Relaxed crystal structures

Sc3Os2Al (P4/mmm), relaxed in r2SCAN:
{"group": "P4/mmm", "cell": {"a": 3.283, "c": 9.716}, "sites": [["Sc", "1a", 0, 0, 0], ["Sc", "2g", 0, 0, 0.3134], ["Os", "2h", 0.5, 0.5, 0.1669], ["Al", "1d", 0.5, 0.5, 0.5]]}

ScOsIr2 (P4/mmm), relaxed in r2SCAN:
{"group": "P4/mmm", "cell": {"a": 3.95, "c": 3.863}, "sites": [["Sc", "1a", 0, 0, 0], ["Os", "1c", 0.5, 0.5, 0], ["Ir", "2e", 0, 0.5, 0.5]]}

ScIr3 (P4/mmm), relaxed in r2SCAN:
{"group": "P4/mmm", "cell": {"a": 3.917, "c": 11.805}, "sites": [["Sc", "1c", 0.5, 0.5, 0], ["Ir", "1a", 0, 0, 0], ["Sc", "2g", 0, 0, 0.3415], ["Ir", "2h", 0.5, 0.5, 0.3301], ["Ir", "4i", 0, 0.5, 0.1663], ["Ir", "2e", 0, 0.5, 0.5]]}

Sc2Ir5Pt (P4/mmm), relaxed in r2SCAN:
{"group": "P4/mmm", "cell": {"a": 3.932, "c": 7.836}, "sites": [["Sc", "1a", 0, 0, 0], ["Sc", "1b", 0, 0, 0.5], ["Pt", "1c", 0.5, 0.5, 0], ["Ir", "1d", 0.5, 0.5, 0.5], ["Ir", "4i", 0, 0.5, 0.2534]]}

Sc2W3Ir3 (P4/mmm), relaxed in r2SCAN:
{"group": "P4/mmm", "cell": {"a": 3.087, "c": 13.728}, "sites": [["Ir", "1a", 0, 0, 0], ["Sc", "2h", 0.5, 0.5, 0.1251], ["Ir", "2g", 0, 0, 0.269], ["W", "2h", 0.5, 0.5, 0.3843], ["W", "1b", 0, 0, 0.5]]}

Sc2W3Os2Ir (P4/mmm), relaxed in r2SCAN:
{"group": "P4/mmm", "cell": {"a": 3.157, "c": 12.816}, "sites": [["Ir", "1a", 0, 0, 0], ["Sc", "2h", 0.5, 0.5, 0.1253], ["Os", "2g", 0, 0, 0.2584], ["W", "2h", 0.5, 0.5, 0.3779], ["W", "1b", 0, 0, 0.5]]}

ScIr3 (P4/mmm), relaxed in r2SCAN:
{"group": "P4/mmm", "cell": {"a": 3.907, "c": 19.75}, "sites": [["Sc", "1a", 0, 0, 0], ["Ir", "1c", 0.5, 0.5, 0], ["Sc", "2g", 0, 0, 0.1958], ["Ir", "2h", 0.5, 0.5, 0.2021], ["Sc", "2h", 0.5, 0.5, 0.4044], ["Ir", "2g", 0, 0, 0.3982], ["Ir", "4i", 0, 0.5, 0.1001], ["Ir", "4i", 0, 0.5, 0.3002], ["Ir", "2e", 0, 0.5, 0.5]]}

Sc5Ir13Pt2 (P4/mmm), relaxed in r2SCAN:
{"group": "P4/mmm", "cell": {"a": 3.928, "c": 19.607}, "sites": [["Sc", "1a", 0, 0, 0], ["Ir", "1c", 0.5, 0.5, 0], ["Sc", "2g", 0, 0, 0.2], ["Pt", "2h", 0.5, 0.5, 0.2003], ["Sc", "2g", 0, 0, 0.4009], ["Ir", "2h", 0.5, 0.5, 0.3996], ["Ir", "4i", 0, 0.5, 0.0988], ["Ir", "4i", 0, 0.5, 0.3016], ["Ir", "2e", 0, 0.5, 0.5]]}
